Relaxed structures from a DFT study of SiH2 adsorbed on bare NiSi(010), in the setting Pnma, whose b is the shortest axis

They can include metastable forms and reference structures, such as a clean host or a free molecule. Learned potentials proposed many of the starting structures, and made any amorphous part.

A slab (2 H, 40 Ni and 41 Si atoms), relaxed in r2SCAN+rVV10 with the first 32 atoms held:
83
Lattice="10.1792 0 0 0 11.0949 0 0 0 24" pbc="T T F"
Si 4.181 0.468 5
Si 9.271 0.468 5
Si 1.636 2.305 5
Si 6.726 2.305 5
Ni 5.048 3.819 5
Ni 10.138 3.819 5
Ni 2.503 4.502 5
Ni 7.593 4.502 5
Si 4.181 6.016 5
Si 9.271 6.016 5
Si 1.636 7.853 5
Si 6.726 7.853 5
Ni 5.048 9.367 5
Ni 10.138 9.367 5
Ni 2.503 10.049 5
Ni 7.593 10.049 5
Ni 2.586 1.046 6.674
Ni 7.676 1.046 6.674
Ni 0.041 1.728 6.674
Ni 5.131 1.728 6.674
Si 3.453 3.242 6.674
Si 8.543 3.242 6.674
Si 0.908 5.079 6.674
Si 5.998 5.079 6.674
Ni 2.586 6.593 6.674
Ni 7.676 6.593 6.674
Ni 0.041 7.276 6.674
Ni 5.131 7.276 6.674
Si 3.453 8.79 6.674
Si 8.543 8.79 6.674
Si 0.908 10.627 6.674
Si 5.998 10.627 6.674
Si 4.197 0.335 8.209
Si 9.259 0.345 8.225
Si 1.637 2.441 8.226
Si 6.719 2.425 8.25
Ni 5.048 9.304 8.319
Ni 2.458 10.011 8.279
Ni 5.014 3.894 8.411
Ni 10.123 3.905 8.39
Ni 2.497 4.571 8.353
Ni 7.568 4.575 8.395
Si 4.187 6.067 8.383
Si 9.265 6.087 8.431
Si 1.607 7.81 8.363
Si 6.745 7.781 8.392
Ni 10.112 9.297 8.374
Ni 7.575 9.964 8.36
Ni 2.593 1.043 9.662
Ni 7.664 1.026 9.738
Ni 0.044 1.698 9.717
Ni 5.122 1.675 9.731
Si 8.515 3.15 9.937
Si 0.912 10.674 9.94
Si 3.383 3.162 9.986
Ni 2.608 6.691 10.032
Ni 5.107 7.339 10.038
Si 3.428 8.927 10.028
Si 5.958 10.616 9.967
Si 8.596 8.8 10.142
Si 1.128 4.969 10.223
Si 5.848 5.131 10.222
Ni 7.617 6.615 10.236
Ni 0.061 7.2 10.231
Ni 5.014 3.449 11.51
Ni 10.135 3.461 11.495
Ni 7.466 4.244 11.524
Si 9.252 5.56 11.493
Ni 7.572 10.31 11.515
Si 4.363 0.648 11.624
Si 9.363 0.676 11.594
Si 1.663 1.824 11.613
Si 6.784 2.002 11.6
Ni 4.937 9.441 11.642
Ni 10.145 9.578 11.586
Ni 2.483 10.443 11.555
Si 1.744 8.166 11.722
Si 6.741 8.156 11.711
Ni 2.471 3.954 11.836
Si 3.933 7.234 12.067
Si 4.164 5.017 12.922
H 2.547 4.793 13.233
H 4.668 4.963 14.326

A slab (2 H, 40 Ni and 41 Si atoms), relaxed in r2SCAN+rVV10 with the first 32 atoms held:
83
Lattice="10.1792 0 0 0 11.0949 0 0 0 24" pbc="T T F"
Si 4.181 0.468 5
Si 9.271 0.468 5
Si 1.636 2.305 5
Si 6.726 2.305 5
Ni 5.048 3.819 5
Ni 10.138 3.819 5
Ni 2.503 4.502 5
Ni 7.593 4.502 5
Si 4.181 6.016 5
Si 9.271 6.016 5
Si 1.636 7.853 5
Si 6.726 7.853 5
Ni 5.048 9.367 5
Ni 10.138 9.367 5
Ni 2.503 10.049 5
Ni 7.593 10.049 5
Ni 2.586 1.046 6.674
Ni 7.676 1.046 6.674
Ni 0.041 1.728 6.674
Ni 5.131 1.728 6.674
Si 3.453 3.242 6.674
Si 8.543 3.242 6.674
Si 0.908 5.079 6.674
Si 5.998 5.079 6.674
Ni 2.586 6.593 6.674
Ni 7.676 6.593 6.674
Ni 0.041 7.276 6.674
Ni 5.131 7.276 6.674
Si 3.453 8.79 6.674
Si 8.543 8.79 6.674
Si 0.908 10.627 6.674
Si 5.998 10.627 6.674
Si 4.183 0.482 8.347
Si 6.718 2.299 8.348
Ni 10.131 3.792 8.35
Ni 7.579 4.488 8.332
Si 4.179 5.972 8.312
Si 9.263 5.976 8.294
Si 1.637 7.91 8.297
Si 6.713 7.895 8.306
Ni 10.124 9.393 8.341
Ni 2.495 10.074 8.326
Ni 7.589 10.08 8.33
Si 9.285 0.495 8.372
Si 1.625 2.283 8.352
Ni 5.03 3.793 8.357
Ni 2.49 4.471 8.374
Ni 5.027 9.391 8.367
Ni 2.574 6.62 9.909
Ni 7.68 6.614 9.917
Ni 0.031 7.278 9.898
Ni 5.115 7.271 9.936
Ni 2.594 1.034 10.014
Ni 7.674 1.074 10.037
Si 8.575 3.25 10.04
Si 0.877 5.128 9.979
Si 6.005 5.115 9.984
Si 3.415 8.8 10.031
Si 8.527 8.774 9.978
Si 6.021 10.637 10.031
Ni 0.059 1.697 10.111
Ni 5.126 1.702 10.062
Si 3.427 3.194 10.083
Si 0.947 10.596 10.061
Ni 5.013 3.888 11.523
Ni 2.443 4.597 11.494
Ni 7.589 4.6 11.52
Ni 5.042 9.294 11.493
Ni 10.081 9.272 11.535
Si 9.251 0.312 11.616
Si 6.751 2.487 11.604
Ni 10.092 3.928 11.559
Si 4.197 6.002 11.589
Si 1.632 7.807 11.606
Si 6.769 7.832 11.62
Ni 7.545 9.977 11.556
Si 4.28 0.313 11.695
Si 1.623 2.453 11.745
Si 9.318 6.08 11.655
Ni 2.449 9.97 11.704
H 1.749 10.656 13.058
Si 2.627 0.894 13.169
H 2.783 0.993 14.646

A slab (2 H, 40 Ni and 41 Si atoms), relaxed in r2SCAN+rVV10 with the first 32 atoms held:
83
Lattice="10.1792 0 0 0 11.0949 0 0 0 24" pbc="T T F"
Si 4.181 0.468 5
Si 9.271 0.468 5
Si 1.636 2.305 5
Si 6.726 2.305 5
Ni 5.048 3.819 5
Ni 10.138 3.819 5
Ni 2.503 4.502 5
Ni 7.593 4.502 5
Si 4.181 6.016 5
Si 9.271 6.016 5
Si 1.636 7.853 5
Si 6.726 7.853 5
Ni 5.048 9.367 5
Ni 10.138 9.367 5
Ni 2.503 10.049 5
Ni 7.593 10.049 5
Ni 2.586 1.046 6.674
Ni 7.676 1.046 6.674
Ni 0.041 1.728 6.674
Ni 5.131 1.728 6.674
Si 3.453 3.242 6.674
Si 8.543 3.242 6.674
Si 0.908 5.079 6.674
Si 5.998 5.079 6.674
Ni 2.586 6.593 6.674
Ni 7.676 6.593 6.674
Ni 0.041 7.276 6.674
Ni 5.131 7.276 6.674
Si 3.453 8.79 6.674
Si 8.543 8.79 6.674
Si 0.908 10.627 6.674
Si 5.998 10.627 6.674
Si 4.19 0.485 8.35
Ni 10.126 3.792 8.349
Ni 7.577 4.477 8.326
Si 4.181 5.964 8.305
Si 9.269 5.97 8.292
Si 1.624 7.909 8.294
Si 6.713 7.897 8.292
Ni 5.035 9.39 8.347
Ni 2.49 10.081 8.35
Si 9.266 0.508 8.368
Si 1.625 2.29 8.352
Si 6.724 2.279 8.376
Ni 5.032 3.781 8.35
Ni 2.489 4.466 8.37
Ni 10.12 9.41 8.365
Ni 7.592 10.081 8.352
Ni 2.581 6.6 9.888
Ni 7.668 6.589 9.876
Ni 0.04 7.268 9.918
Ni 5.136 7.252 9.925
Ni 2.604 1.051 9.991
Si 0.877 5.126 9.979
Si 5.989 5.092 9.975
Si 8.53 8.742 9.973
Si 3.457 8.756 9.973
Si 6.006 10.652 10.029
Ni 7.683 1.083 10.113
Ni 0.043 1.731 10.08
Ni 5.122 1.703 10.086
Si 3.435 3.2 10.085
Si 8.562 3.265 10.054
Si 0.897 10.67 10.088
Ni 5.003 3.901 11.549
Ni 2.451 4.607 11.485
Ni 7.555 4.615 11.536
Si 1.684 7.885 11.549
Ni 5.061 9.273 11.476
Ni 10.083 9.28 11.503
Ni 7.54 9.944 11.518
Si 6.737 2.491 11.629
Ni 10.081 3.956 11.56
Si 4.194 6.026 11.596
Si 9.269 6.096 11.644
Si 6.788 7.785 11.625
Ni 2.479 10.005 11.561
Si 9.246 0.348 11.726
Si 1.614 2.483 11.716
Si 4.326 0.308 11.788
Si 2.436 0.719 12.99
H 9.467 0.956 13.078
H 2.23 0.534 14.457

A slab (2 H, 40 Ni and 41 Si atoms), relaxed in r2SCAN+rVV10 with the first 32 atoms held:
83
Lattice="10.1792 0 0 0 11.0949 0 0 0 24" pbc="T T F"
Si 4.181 0.468 5
Si 9.271 0.468 5
Si 1.636 2.305 5
Si 6.726 2.305 5
Ni 5.048 3.819 5
Ni 10.138 3.819 5
Ni 2.503 4.502 5
Ni 7.593 4.502 5
Si 4.181 6.016 5
Si 9.271 6.016 5
Si 1.636 7.853 5
Si 6.726 7.853 5
Ni 5.048 9.367 5
Ni 10.138 9.367 5
Ni 2.503 10.049 5
Ni 7.593 10.049 5
Ni 2.586 1.046 6.674
Ni 7.676 1.046 6.674
Ni 0.041 1.728 6.674
Ni 5.131 1.728 6.674
Si 3.453 3.242 6.674
Si 8.543 3.242 6.674
Si 0.908 5.079 6.674
Si 5.998 5.079 6.674
Ni 2.586 6.593 6.674
Ni 7.676 6.593 6.674
Ni 0.041 7.276 6.674
Ni 5.131 7.276 6.674
Si 3.453 8.79 6.674
Si 8.543 8.79 6.674
Si 0.908 10.627 6.674
Si 5.998 10.627 6.674
Si 4.17 5.878 8.226
Si 9.276 5.886 8.214
Si 1.639 7.991 8.23
Si 6.726 7.987 8.219
Ni 7.554 4.444 8.298
Ni 7.582 10.124 8.346
Si 9.274 0.547 8.406
Si 4.182 0.559 8.436
Si 1.631 2.22 8.409
Si 6.693 2.236 8.38
Ni 5.023 3.74 8.395
Ni 10.125 3.74 8.384
Ni 2.478 4.404 8.389
Ni 5.022 9.447 8.355
Ni 10.113 9.46 8.379
Ni 2.486 10.137 8.38
Ni 2.585 6.608 9.717
Ni 7.689 6.61 9.681
Ni 0.041 7.267 9.704
Ni 5.133 7.251 9.698
Si 0.877 5.138 9.946
Si 6.013 5.133 9.94
Si 3.426 8.716 9.926
Si 8.507 8.719 9.931
Ni 7.67 1.082 10.092
Si 8.495 3.324 10.062
Si 6.084 10.558 10.141
Ni 2.552 1.076 10.196
Ni 0.007 1.707 10.203
Si 3.471 3.244 10.189
Si 0.873 10.622 10.181
Ni 5.14 1.663 10.273
Ni 2.48 4.822 11.494
Ni 5.035 8.999 11.492
Ni 10.08 9.045 11.514
Si 4.162 0.031 11.586
Ni 10.027 3.975 11.606
Ni 5.053 4.053 11.584
Ni 7.581 4.919 11.561
Si 4.293 6.257 11.586
Si 9.435 6.252 11.595
Si 6.776 7.438 11.62
Si 1.683 7.554 11.599
Ni 7.519 9.674 11.629
Ni 2.418 9.761 11.569
Si 9.176 0.118 11.776
Si 1.647 2.646 11.816
Si 6.837 2.643 11.772
Si 8.996 2.243 12.794
H 1.947 1.954 13.107
H 9.233 2.365 14.27

A slab (40 Ni and 40 Si atoms), relaxed in r2SCAN+rVV10 with the first 32 atoms held:
80
Lattice="10.1792 0 0 0 11.0949 0 0 0 24" pbc="T T F"
Si 4.181 0.468 5
Si 9.271 0.468 5
Si 1.636 2.305 5
Si 6.726 2.305 5
Ni 5.048 3.819 5
Ni 10.138 3.819 5
Ni 2.503 4.502 5
Ni 7.593 4.502 5
Si 4.181 6.016 5
Si 9.271 6.016 5
Si 1.636 7.853 5
Si 6.726 7.853 5
Ni 5.048 9.367 5
Ni 10.138 9.367 5
Ni 2.503 10.049 5
Ni 7.593 10.049 5
Ni 2.586 1.046 6.674
Ni 7.676 1.046 6.674
Ni 0.041 1.728 6.674
Ni 5.131 1.728 6.674
Si 3.453 3.242 6.674
Si 8.543 3.242 6.674
Si 0.908 5.079 6.674
Si 5.998 5.079 6.674
Ni 2.586 6.593 6.674
Ni 7.676 6.593 6.674
Ni 0.041 7.276 6.674
Ni 5.131 7.276 6.674
Si 3.453 8.79 6.674
Si 8.543 8.79 6.674
Si 0.908 10.627 6.674
Si 5.998 10.627 6.674
Si 4.18 0.313 8.19
Si 9.273 0.315 8.205
Si 1.66 2.459 8.228
Si 6.716 2.465 8.21
Ni 5.041 9.291 8.327
Ni 7.564 9.947 8.343
Ni 2.451 9.995 8.311
Ni 5.008 3.913 8.362
Ni 10.123 3.908 8.372
Ni 2.5 4.584 8.378
Ni 7.546 4.589 8.414
Si 4.19 6.089 8.418
Si 9.238 6.091 8.429
Si 6.711 7.748 8.421
Si 1.611 7.777 8.388
Ni 10.113 9.281 8.378
Ni 7.663 1.029 9.639
Ni 5.134 1.667 9.621
Ni 2.606 1.065 9.685
Ni 0.06 1.704 9.66
Si 8.517 3.133 9.89
Si 5.952 10.649 9.942
Si 0.907 10.699 9.936
Si 3.515 3.199 9.989
Si 3.442 8.914 10.04
Ni 2.588 6.68 10.118
Ni 5.095 7.303 10.149
Si 8.563 8.831 10.122
Si 1.037 4.994 10.195
Ni 10.17 7.213 10.225
Ni 7.555 6.614 10.283
Si 5.706 5.041 10.379
Ni 10.088 3.396 11.499
Ni 7.456 4.182 11.48
Si 9.201 5.53 11.5
Ni 2.492 10.422 11.541
Ni 7.566 10.421 11.505
Si 4.303 0.796 11.601
Si 9.37 0.815 11.607
Si 1.744 1.945 11.62
Si 6.953 1.896 11.633
Ni 5.072 3.122 11.631
Ni 4.946 9.56 11.642
Ni 10.062 9.679 11.577
Ni 2.482 4.088 11.652
Si 1.546 8.206 11.672
Si 6.753 8.261 11.691
Si 3.769 7.551 12.128

A slab (2 H, 40 Ni and 41 Si atoms), relaxed in rev-vdW-DF2 with the first 32 atoms held:
83
Lattice="10.2708 0 0 0 11.1947 0 0 0 24.216" pbc="T T F"
Si 4.219 0.472 5.045
Si 9.354 0.472 5.045
Si 1.651 2.326 5.045
Si 6.787 2.326 5.045
Ni 5.093 3.853 5.045
Ni 10.229 3.853 5.045
Ni 2.526 4.543 5.045
Ni 7.661 4.543 5.045
Si 4.219 6.07 5.045
Si 9.354 6.07 5.045
Si 1.651 7.924 5.045
Si 6.787 7.924 5.045
Ni 5.093 9.451 5.045
Ni 10.229 9.451 5.045
Ni 2.526 10.139 5.045
Ni 7.661 10.139 5.045
Ni 2.609 1.055 6.734
Ni 7.745 1.055 6.734
Ni 0.041 1.744 6.734
Ni 5.177 1.744 6.734
Si 3.484 3.271 6.734
Si 8.62 3.271 6.734
Si 0.916 5.125 6.734
Si 6.052 5.125 6.734
Ni 2.609 6.652 6.734
Ni 7.745 6.652 6.734
Ni 0.041 7.341 6.734
Ni 5.177 7.341 6.734
Si 3.484 8.869 6.734
Si 8.62 8.869 6.734
Si 0.916 10.723 6.734
Si 6.052 10.723 6.734
Si 4.218 0.39 8.323
Si 9.322 0.408 8.344
Si 1.635 2.401 8.344
Si 6.772 2.39 8.37
Ni 10.216 3.907 8.445
Ni 2.517 4.579 8.41
Ni 7.635 4.586 8.445
Si 4.21 6.095 8.437
Si 1.61 7.894 8.426
Si 6.792 7.882 8.44
Ni 5.091 9.416 8.386
Ni 10.205 9.41 8.43
Ni 2.485 10.12 8.352
Ni 7.647 10.086 8.426
Ni 5.065 3.902 8.477
Si 9.342 6.108 8.478
Ni 2.611 1.047 9.873
Ni 0.03 1.714 9.922
Ni 5.159 1.691 9.921
Ni 7.734 1.048 9.965
Si 0.924 10.745 10.045
Si 3.413 3.208 10.084
Si 8.605 3.22 10.052
Ni 2.637 6.724 10.088
Ni 5.157 7.39 10.08
Si 3.473 8.984 10.077
Si 6.036 10.698 10.073
Si 1.093 5.044 10.239
Si 5.94 5.194 10.239
Ni 7.705 6.67 10.236
Si 8.671 8.857 10.166
Ni 0.065 7.266 10.255
Ni 5.045 3.623 11.59
Ni 10.22 3.644 11.609
Ni 7.546 4.383 11.628
Ni 7.65 10.259 11.617
Ni 2.505 10.378 11.649
Si 4.353 0.517 11.732
Si 9.429 0.529 11.72
Si 1.631 1.992 11.748
Si 6.787 2.183 11.72
Si 9.338 5.742 11.659
Ni 5.013 9.442 11.724
Ni 10.235 9.562 11.665
Si 1.738 8.145 11.799
Si 6.835 8.124 11.816
Ni 2.483 4.114 11.9
Si 3.982 7.299 12.141
Si 4.18 5.121 13.059
H 2.54 4.94 13.32
H 4.642 5.054 14.486

A slab (2 H, 40 Ni and 41 Si atoms), relaxed in vdW-DF2 with the first 32 atoms held:
83
Lattice="10.5823 0 0 0 11.5342 0 0 0 24.9504" pbc="T T F"
Si 4.347 0.486 5.198
Si 9.638 0.486 5.198
Si 1.701 2.396 5.198
Si 6.992 2.396 5.198
Ni 5.248 3.97 5.198
Ni 10.54 3.97 5.198
Ni 2.602 4.68 5.198
Ni 7.894 4.68 5.198
Si 4.347 6.254 5.198
Si 9.638 6.254 5.198
Si 1.701 8.164 5.198
Si 6.992 8.164 5.198
Ni 5.248 9.738 5.198
Ni 10.54 9.738 5.198
Ni 2.602 10.447 5.198
Ni 7.894 10.447 5.198
Ni 2.688 1.087 6.938
Ni 7.98 1.087 6.938
Ni 0.043 1.796 6.938
Ni 5.334 1.796 6.938
Si 3.59 3.37 6.938
Si 8.881 3.37 6.938
Si 0.944 5.28 6.938
Si 6.236 5.28 6.938
Ni 2.688 6.854 6.938
Ni 7.98 6.854 6.938
Ni 0.043 7.564 6.938
Ni 5.334 7.564 6.938
Si 3.59 9.138 6.938
Si 8.881 9.138 6.938
Si 0.944 11.048 6.938
Si 6.236 11.048 6.938
Si 4.324 0.449 8.614
Si 9.573 0.455 8.618
Si 1.671 2.437 8.631
Si 1.642 8.192 8.621
Ni 5.265 9.764 8.638
Ni 2.583 10.436 8.602
Si 6.955 2.422 8.656
Ni 5.244 4.01 8.732
Ni 10.55 4.016 8.69
Ni 2.61 4.657 8.66
Ni 7.896 4.665 8.665
Si 4.327 6.22 8.658
Si 9.62 6.236 8.678
Si 6.977 8.172 8.653
Ni 10.529 9.756 8.668
Ni 7.898 10.392 8.677
Ni 2.658 1.104 10.289
Ni 10.57 1.739 10.305
Ni 2.687 6.949 10.269
Ni 5.307 7.558 10.292
Si 3.609 9.165 10.301
Ni 7.938 1.122 10.379
Ni 5.286 1.719 10.351
Si 3.522 3.293 10.421
Si 8.882 3.319 10.371
Si 6.198 5.387 10.443
Ni 7.958 6.901 10.435
Si 8.954 9.064 10.41
Si 6.242 11.04 10.414
Si 0.957 11.089 10.368
Si 1.143 5.239 10.5
Ni 0.057 7.437 10.477
Ni 5.189 3.932 11.875
Ni 10.528 3.91 11.904
Ni 7.819 4.616 11.908
Ni 10.575 9.759 11.933
Ni 7.91 10.432 11.89
Ni 2.597 10.489 11.884
Si 9.617 6.026 12.045
Ni 5.21 9.598 12.005
Si 4.415 0.319 12.054
Si 9.676 0.37 12.062
Si 1.58 2.233 12.104
Si 6.924 2.466 12.052
Si 1.777 8.291 12.101
Ni 2.552 4.292 12.235
Si 7.116 8.292 12.183
Si 4.057 7.541 12.447
Si 4.261 5.371 13.432
H 2.657 5.158 13.676
H 4.725 5.325 14.848

A slab (2 H, 40 Ni and 41 Si atoms), relaxed in RPBE with the first 32 atoms held:
83
Lattice="10.3644 0 0 0 11.2968 0 0 0 24.4368" pbc="T T F"
Si 4.257 0.476 5.091
Si 9.44 0.476 5.091
Si 1.666 2.347 5.091
Si 6.848 2.347 5.091
Ni 5.14 3.889 5.091
Ni 10.322 3.889 5.091
Ni 2.549 4.584 5.091
Ni 7.731 4.584 5.091
Si 4.257 6.125 5.091
Si 9.44 6.125 5.091
Si 1.666 7.996 5.091
Si 6.848 7.996 5.091
Ni 5.14 9.537 5.091
Ni 10.322 9.537 5.091
Ni 2.549 10.232 5.091
Ni 7.731 10.232 5.091
Ni 2.633 1.065 6.795
Ni 7.816 1.065 6.795
Ni 0.042 1.759 6.795
Ni 5.224 1.759 6.795
Si 3.516 3.301 6.795
Si 8.699 3.301 6.795
Si 0.924 5.171 6.795
Si 6.107 5.171 6.795
Ni 2.633 6.713 6.795
Ni 7.816 6.713 6.795
Ni 0.042 7.408 6.795
Ni 5.224 7.408 6.795
Si 3.516 8.95 6.795
Si 8.699 8.95 6.795
Si 0.924 10.82 6.795
Si 6.107 10.82 6.795
Si 4.274 0.326 8.342
Si 9.428 0.329 8.354
Si 1.666 2.506 8.358
Si 6.838 2.49 8.382
Ni 2.497 10.185 8.421
Ni 10.304 3.992 8.548
Ni 2.541 4.663 8.508
Si 4.263 6.186 8.535
Si 1.635 7.946 8.513
Si 6.867 7.915 8.547
Ni 5.138 9.467 8.469
Ni 10.291 9.453 8.528
Ni 7.708 10.131 8.511
Ni 5.1 3.978 8.564
Ni 7.705 4.669 8.552
Si 9.433 6.21 8.583
Ni 2.636 1.063 9.799
Ni 0.047 1.722 9.848
Ni 7.798 1.043 9.865
Ni 5.214 1.703 9.876
Si 8.67 3.192 10.098
Si 6.062 10.808 10.14
Si 0.927 10.867 10.103
Si 3.447 3.213 10.161
Ni 2.655 6.813 10.213
Ni 5.198 7.473 10.228
Si 3.492 9.099 10.207
Si 8.757 8.973 10.339
Si 1.167 5.043 10.424
Si 5.949 5.225 10.419
Ni 7.753 6.744 10.431
Ni 0.061 7.329 10.423
Si 9.418 5.622 11.649
Ni 5.106 3.495 11.723
Ni 10.32 3.483 11.696
Ni 7.6 4.292 11.72
Ni 7.706 10.535 11.725
Si 4.445 0.681 11.816
Si 9.543 0.711 11.775
Si 1.714 1.838 11.802
Si 6.916 2.006 11.788
Ni 10.339 9.773 11.8
Ni 2.531 10.654 11.758
Si 1.786 8.33 11.918
Si 6.864 8.328 11.916
Ni 5.021 9.627 11.862
Ni 2.524 3.999 12.062
Si 3.994 7.365 12.282
Si 4.237 5.117 13.137
H 2.623 4.871 13.471
H 4.754 5.073 14.551

A slab (2 H, 40 Ni and 41 Si atoms), relaxed in rev-vdW-DF2 with the first 32 atoms held:
83
Lattice="10.2708 0 0 0 11.1947 0 0 0 24.216" pbc="T T F"
Si 4.219 0.472 5.045
Si 9.354 0.472 5.045
Si 1.651 2.326 5.045
Si 6.787 2.326 5.045
Ni 5.093 3.853 5.045
Ni 10.229 3.853 5.045
Ni 2.526 4.543 5.045
Ni 7.661 4.543 5.045
Si 4.219 6.07 5.045
Si 9.354 6.07 5.045
Si 1.651 7.924 5.045
Si 6.787 7.924 5.045
Ni 5.093 9.451 5.045
Ni 10.229 9.451 5.045
Ni 2.526 10.139 5.045
Ni 7.661 10.139 5.045
Ni 2.609 1.055 6.734
Ni 7.745 1.055 6.734
Ni 0.041 1.744 6.734
Ni 5.177 1.744 6.734
Si 3.484 3.271 6.734
Si 8.62 3.271 6.734
Si 0.916 5.125 6.734
Si 6.052 5.125 6.734
Ni 2.609 6.652 6.734
Ni 7.745 6.652 6.734
Ni 0.041 7.341 6.734
Ni 5.177 7.341 6.734
Si 3.484 8.869 6.734
Si 8.62 8.869 6.734
Si 0.916 10.723 6.734
Si 6.052 10.723 6.734
Si 4.195 5.933 8.291
Si 9.348 5.944 8.302
Si 1.624 8.057 8.297
Si 6.777 8.052 8.282
Ni 5.083 3.77 8.437
Ni 10.211 3.779 8.437
Ni 2.5 4.449 8.432
Ni 7.635 4.449 8.441
Ni 5.052 9.523 8.393
Ni 7.64 10.22 8.43
Si 4.196 0.561 8.493
Si 9.321 0.565 8.474
Si 1.64 2.235 8.493
Si 6.77 2.224 8.5
Ni 10.196 9.553 8.458
Ni 2.499 10.222 8.459
Ni 5.167 7.323 9.748
Ni 2.597 6.688 9.798
Ni 7.749 6.68 9.785
Ni 0.03 7.338 9.818
Si 0.899 5.193 10
Si 6.031 5.206 9.996
Si 3.469 8.817 10.013
Si 8.568 8.817 10.003
Ni 0.016 1.729 10.237
Si 3.563 3.314 10.237
Si 8.605 3.308 10.243
Si 6.062 10.588 10.185
Ni 2.606 1.102 10.335
Ni 7.718 1.071 10.348
Ni 5.198 1.674 10.3
Si 0.919 10.704 10.257
Ni 2.511 4.881 11.59
Ni 7.623 4.944 11.631
Ni 5.053 9.037 11.627
Si 1.635 2.719 11.725
Ni 10.168 4.114 11.655
Ni 5.019 4.242 11.704
Si 9.495 6.322 11.722
Si 4.253 6.467 11.72
Si 6.846 7.597 11.691
Si 1.714 7.67 11.721
Ni 10.129 9.137 11.657
Ni 2.467 9.873 11.691
Si 4.212 0.103 11.843
Ni 7.634 9.907 11.801
Si 9.378 0.212 11.865
Si 6.749 2.801 11.899
Si 6.473 0.578 12.625
H 8.907 9.433 12.752
H 9.672 0.787 13.218

A slab (2 H, 40 Ni and 41 Si atoms), relaxed in vdW-DF2 with the first 32 atoms held:
83
Lattice="10.5823 0 0 0 11.5342 0 0 0 24.9504" pbc="T T F"
Si 4.347 0.486 5.198
Si 9.638 0.486 5.198
Si 1.701 2.396 5.198
Si 6.992 2.396 5.198
Ni 5.248 3.97 5.198
Ni 10.54 3.97 5.198
Ni 2.602 4.68 5.198
Ni 7.894 4.68 5.198
Si 4.347 6.254 5.198
Si 9.638 6.254 5.198
Si 1.701 8.164 5.198
Si 6.992 8.164 5.198
Ni 5.248 9.738 5.198
Ni 10.54 9.738 5.198
Ni 2.602 10.447 5.198
Ni 7.894 10.447 5.198
Ni 2.688 1.087 6.938
Ni 7.98 1.087 6.938
Ni 0.043 1.796 6.938
Ni 5.334 1.796 6.938
Si 3.59 3.37 6.938
Si 8.881 3.37 6.938
Si 0.944 5.28 6.938
Si 6.236 5.28 6.938
Ni 2.688 6.854 6.938
Ni 7.98 6.854 6.938
Ni 0.043 7.564 6.938
Ni 5.334 7.564 6.938
Si 3.59 9.138 6.938
Si 8.881 9.138 6.938
Si 0.944 11.048 6.938
Si 6.236 11.048 6.938
Si 4.296 6.203 8.605
Si 9.609 6.203 8.622
Si 1.648 8.215 8.619
Si 6.963 8.208 8.607
Si 4.316 0.49 8.672
Si 9.596 0.498 8.651
Si 1.685 2.391 8.668
Si 6.966 2.371 8.697
Ni 5.256 3.97 8.652
Ni 10.548 3.981 8.663
Ni 2.602 4.627 8.662
Ni 7.897 4.613 8.7
Ni 5.244 9.779 8.658
Ni 10.535 9.809 8.716
Ni 2.6 10.444 8.675
Ni 7.904 10.442 8.658
Ni 5.287 7.528 10.242
Si 0.957 5.354 10.35
Si 6.214 5.365 10.322
Ni 2.642 6.93 10.318
Ni 7.951 6.888 10.3
Ni 0.002 7.531 10.323
Si 8.843 9.072 10.341
Ni 0.035 1.758 10.381
Si 3.651 3.325 10.412
Si 8.898 3.303 10.445
Si 3.583 9.095 10.358
Si 6.291 11.04 10.387
Ni 7.968 1.117 10.528
Ni 2.686 1.152 10.472
Ni 5.341 1.711 10.456
Si 0.963 11.106 10.472
Ni 5.237 9.663 11.847
Ni 5.197 4.136 11.912
Ni 10.524 4.058 11.894
Ni 2.617 4.75 11.862
Ni 7.851 4.745 11.856
Ni 10.446 9.693 11.949
Ni 2.584 10.376 11.942
Si 9.629 6.186 12.032
Si 6.921 8.12 12.033
Si 9.655 0.369 12.112
Si 1.71 2.636 12.053
Si 4.333 6.299 12.077
Si 1.677 8.245 12.064
Ni 7.896 10.332 12.116
Si 4.317 0.309 12.183
Si 6.929 2.668 12.203
H 9.15 9.741 13.03
Si 6.598 0.494 13.11
H 9.882 1.004 13.441
